Relaxed point defects in C12B11N9 (P-6m2)

Each is one defect in a periodic cell, named by the atoms that it adds and removes. Nearby atoms may have rearranged, and its site needn't be the most stable one. Unless it was free, the lattice is the bulk crystal's, which may come from another functional.

One N vacancy (B44C48N35, net moment 1 μB), relaxed in r2SCAN:
127
Lattice="-5.0217 8.6978 0 10.0433 0 0 0 0 -13.9227" pbc="T T T"
N 0 0 -10.448
N 2.51 0 -10.445
N 5.022 0 -10.441
N 7.533 0 -10.445
B 0 1.45 -10.446
B 2.509 1.449 -10.444
B 5.022 1.448 -10.442
B 7.534 1.449 -10.444
N -1.255 2.174 -10.445
N 1.255 2.174 -10.445
N 3.767 2.175 -10.442
N 6.277 2.175 -10.442
B -1.256 3.623 -10.444
B 1.256 3.623 -10.444
B 3.765 3.625 -10.442
B 6.278 3.625 -10.442
N -2.511 4.349 -10.441
N 0 4.349 -10.443
N 2.511 4.349 -10.441
N 5.022 4.348 -10.442
B -2.512 5.799 -10.444
B 0 5.799 -10.444
B 2.512 5.799 -10.444
B 5.022 5.8 -10.444
N -3.767 6.524 -10.445
N -1.255 6.523 -10.443
N 1.255 6.523 -10.443
N 3.767 6.524 -10.445
B -3.766 7.973 -10.446
B -1.256 7.974 -10.444
B 1.256 7.974 -10.444
B 3.766 7.973 -10.446
C 1.224 0.707 -6.961
C 3.674 0.696 -6.961
C 6.369 0.696 -6.961
C 8.819 0.707 -6.961
C 0 1.413 -6.961
C 2.448 1.414 -6.961
C 7.595 1.414 -6.961
B 5.022 1.46 -6.961
C 0 2.827 -6.961
C 2.439 2.834 -6.961
C 7.604 2.834 -6.961
N 5.022 2.899 -6.961
C -1.235 3.53 -6.961
C 1.235 3.53 -6.961
B 3.776 3.619 -6.961
B 6.268 3.619 -6.961
B -1.246 5.079 -6.961
B 1.246 5.079 -6.961
C 3.787 5.168 -6.961
C 6.256 5.168 -6.961
N 0 5.799 -6.961
C -2.582 5.864 -6.961
C 2.582 5.864 -6.961
C 5.022 5.871 -6.961
B 0 7.238 -6.961
C -2.573 7.284 -6.961
C 2.573 7.284 -6.961
C 5.022 7.284 -6.961
C -3.798 7.991 -6.961
C -1.348 8.002 -6.961
C 1.348 8.002 -6.961
C 3.798 7.991 -6.961
N 0 0 -3.475
N 2.51 0 -3.477
N 5.022 0 -3.481
N 7.533 0 -3.477
B 0 1.45 -3.477
B 2.509 1.449 -3.479
B 5.022 1.448 -3.48
B 7.534 1.449 -3.479
N -1.255 2.174 -3.477
N 1.255 2.174 -3.477
N 3.767 2.175 -3.481
N 6.277 2.175 -3.481
B -1.256 3.623 -3.479
B 1.256 3.623 -3.479
B 3.765 3.625 -3.48
B 6.278 3.625 -3.48
N -2.511 4.349 -3.481
N 0 4.349 -3.48
N 2.511 4.349 -3.481
N 5.022 4.348 -3.481
B -2.512 5.799 -3.479
B 0 5.799 -3.479
B 2.512 5.799 -3.479
B 5.022 5.8 -3.479
N -3.767 6.524 -3.477
N -1.255 6.523 -3.48
N 1.255 6.523 -3.48
N 3.767 6.524 -3.477
B -3.766 7.973 -3.477
B -1.256 7.974 -3.479
B 1.256 7.974 -3.479
B 3.766 7.973 -3.477
C 1.228 0.709 0
C 3.693 0.732 0
C 6.351 0.732 0
C 8.816 0.709 0
C 0 1.418 0
C 2.452 1.416 0
C 7.592 1.416 0
B 5.022 1.553 0
C 0 2.834 0
C 2.48 2.832 0
C 7.563 2.832 0
C -1.254 3.535 0
C 1.254 3.535 0
B 3.856 3.573 0
B 6.188 3.573 0
B -1.249 5.077 0
B 1.249 5.077 0
C 3.809 5.134 0
C 6.234 5.134 0
C -2.587 5.844 0
N 0 5.799 0
C 2.587 5.844 0
C 5.022 5.867 0
B 0 7.241 0
C -2.568 7.281 0
C 2.568 7.281 0
C 5.022 7.28 0
C -3.794 7.989 0
C -1.333 8.016 0
C 1.333 8.016 0
C 3.794 7.989 0
